Relaxed structures: P63/mmc InGaO3(11-20) on Pm-3m SrTiO3(110)

1 cell of InGaO3(11-20) on 3 of SrTiO3(110), with [1-100] along [1-10]; the film is strained by −2.7% and −4.1% in the plane and +3.9% along its normal. The learned potential PET-MAD placed the film on the substrate, for up to three pairs of terminations. DFT then relaxed up to 6 Å on each side of the interface, with the rest of the substrate held and the rest of the film rigid, and the same atoms of each slab alone.

The strained slab of P63/mmc InGaO3(11-20) alone (22 Ga, 22 In and 66 O atoms), relaxed in r2SCAN+rVV10:
110
Lattice="0 5.5182 0 -11.7059 0 0 0 0 30.72" pbc="T T F"
O -5.917 1.676 6.631
O -0.064 4.91 6.631
O -9.602 1.412 6.672
O -3.749 5.174 6.671
O -2.269 2.987 6.769
In -4.53 3.235 6.843
In -10.384 3.35 6.844
O -8.123 3.599 6.77
Ga -7.764 1.784 6.922
Ga -1.911 4.802 6.922
In -10.854 0.546 8.363
In -5.001 0.522 8.362
O -0.017 2.447 8.353
O -5.871 4.138 8.352
O -1.794 0.358 8.482
O -7.646 0.71 8.482
Ga -1.946 2.236 8.464
Ga -7.8 4.351 8.465
O -3.871 2.256 8.63
O -9.724 4.33 8.632
O -9.721 1.459 10.134
O -3.868 5.13 10.135
O -5.904 1.397 10.224
Ga -7.817 1.53 10.218
O -1.871 3.154 10.166
In -10.79 3.302 10.201
In -4.937 3.285 10.197
O -7.727 3.432 10.166
Ga -1.964 5.056 10.217
O -0.052 5.187 10.223
O -1.95 0.442 11.909
In -10.728 0.534 11.91
In -4.875 0.535 11.909
O -7.801 0.626 11.908
Ga -1.95 2.338 11.909
O -3.864 2.419 11.909
O -0.034 2.393 11.91
O -9.716 4.193 11.91
Ga -7.801 4.247 11.909
O -5.887 4.171 11.909
O -9.716 1.434 13.636
O -5.887 1.412 13.634
Ga -7.801 1.488 13.634
O -1.95 3.201 13.634
In -10.728 3.293 13.635
In -4.875 3.294 13.634
O -7.801 3.385 13.634
Ga -1.95 5.097 13.634
O -3.864 5.178 13.634
O -0.034 5.152 13.635
O -1.95 0.442 15.36
In -10.728 0.534 15.361
In -4.875 0.535 15.36
O -7.801 0.626 15.359
Ga -1.95 2.338 15.36
O -3.864 2.419 15.36
O -0.034 2.393 15.361
O -9.716 4.193 15.361
Ga -7.801 4.247 15.36
O -5.887 4.171 15.36
O -9.716 1.434 17.087
O -5.887 1.412 17.085
Ga -7.801 1.488 17.085
O -1.95 3.201 17.085
In -10.728 3.293 17.086
In -4.875 3.294 17.085
O -7.801 3.385 17.085
Ga -1.95 5.097 17.085
O -3.864 5.178 17.085
O -0.034 5.152 17.086
O -1.95 0.442 18.811
In -10.728 0.534 18.812
In -4.875 0.535 18.811
O -7.801 0.626 18.81
Ga -1.95 2.338 18.811
O -3.864 2.419 18.811
O -0.034 2.393 18.811
O -9.716 4.193 18.812
Ga -7.801 4.247 18.811
O -5.887 4.171 18.811
O -5.899 1.4 20.496
Ga -7.815 1.53 20.497
In -10.789 3.301 20.52
In -4.936 3.284 20.524
Ga -1.965 5.054 20.497
O -0.049 5.183 20.498
O -9.723 1.463 20.581
O -1.87 3.153 20.552
O -7.726 3.431 20.552
O -3.873 5.126 20.579
O -3.872 2.251 22.09
O -9.727 4.33 22.09
O -1.801 0.354 22.232
O -7.651 0.711 22.231
Ga -1.944 2.232 22.25
Ga -7.799 4.351 22.25
In -10.846 0.542 22.36
In -4.995 0.522 22.361
O -0.013 2.436 22.364
O -5.867 4.146 22.366
Ga -7.762 1.786 23.792
Ga -1.907 4.796 23.792
In -4.528 3.234 23.887
In -10.384 3.349 23.886
O -2.268 2.977 23.951
O -8.122 3.604 23.951
O -9.601 1.414 24.058
O -5.915 1.675 24.086
O -0.062 4.908 24.084
O -3.747 5.167 24.058
